Relaxed surfaces of BaBi3O4SeI (Pmn21)

Miller indices refer to the conventional cell with roughly a = 5.7 Å, b = 13.7 Å, c = 5.8 Å. A slab's termination, or an adsorbate's site, needn't be the most stable one. Unless it was free, the lattice is the bulk crystal's, which may come from another functional.

A (010) slab (2 Ba, 6 Bi, 2 I, 8 O and 2 Se atoms), relaxed in r2SCAN:
20
Lattice="5.7962 0 0 0 5.8464 0 0 0 29.2921" pbc="T T F"
I 0 2.869 8.153
Ba 2.898 2.926 10.113
Bi 0 0 10.571
O 1.453 1.281 11.552
O 4.343 1.281 11.552
O 1.353 4.406 11.622
O 4.443 4.406 11.622
Bi 2.898 0.186 12.782
Bi 0 3.214 12.846
Se 2.898 2.519 14.545
Se 0 5.443 14.747
Bi 2.898 0.291 16.447
Bi 0 3.109 16.51
O 1.545 1.483 17.67
O 4.251 1.483 17.67
O 1.445 4.204 17.741
O 4.352 4.204 17.741
Bi 2.898 2.923 18.721
Ba 0 0.003 19.179
I 2.898 5.793 21.139

A (010) slab (4 Ba, 12 Bi, 4 I, 16 O and 4 Se atoms), relaxed in r2SCAN:
40
Lattice="5.7962 0 0 0 11.6929 0 0 0 29.063" pbc="T T F"
Se 0.393 5.796 8.019
Se 5.417 11.643 8.019
Bi 2.598 5.805 9.35
Bi 3.212 11.651 9.35
Bi 0.011 2.883 9.697
Bi 0.003 8.729 9.697
O 4.059 1.47 10.649
O 1.751 7.317 10.649
O 1.759 4.293 10.654
O 4.051 10.139 10.654
O 1.237 1.74 11.016
O 4.579 4.023 11.01
O 4.573 7.586 11.016
O 1.231 9.87 11.01
Bi 2.908 2.879 11.861
Bi 2.902 8.726 11.861
Ba 0.076 5.806 12.267
Ba 5.734 11.653 12.267
I 2.943 5.806 14.396
I 2.867 11.653 14.396
I 0.045 2.886 14.621
I 5.766 8.733 14.621
Ba 2.973 2.886 16.749
Ba 2.837 8.733 16.749
Bi 0.007 5.81 17.155
Bi 0.007 11.657 17.155
O 1.675 1.108 18.008
O 1.679 4.67 18
O 4.135 6.954 18.008
O 4.131 10.516 18
O 4.653 1.376 18.365
O 4.652 4.4 18.366
O 1.157 7.223 18.365
O 1.158 10.246 18.366
Bi 2.905 5.811 19.32
Bi 2.905 11.657 19.32
Bi 5.497 2.887 19.666
Bi 0.313 8.734 19.666
Se 3.294 2.887 21.001
Se 2.516 8.733 21.001
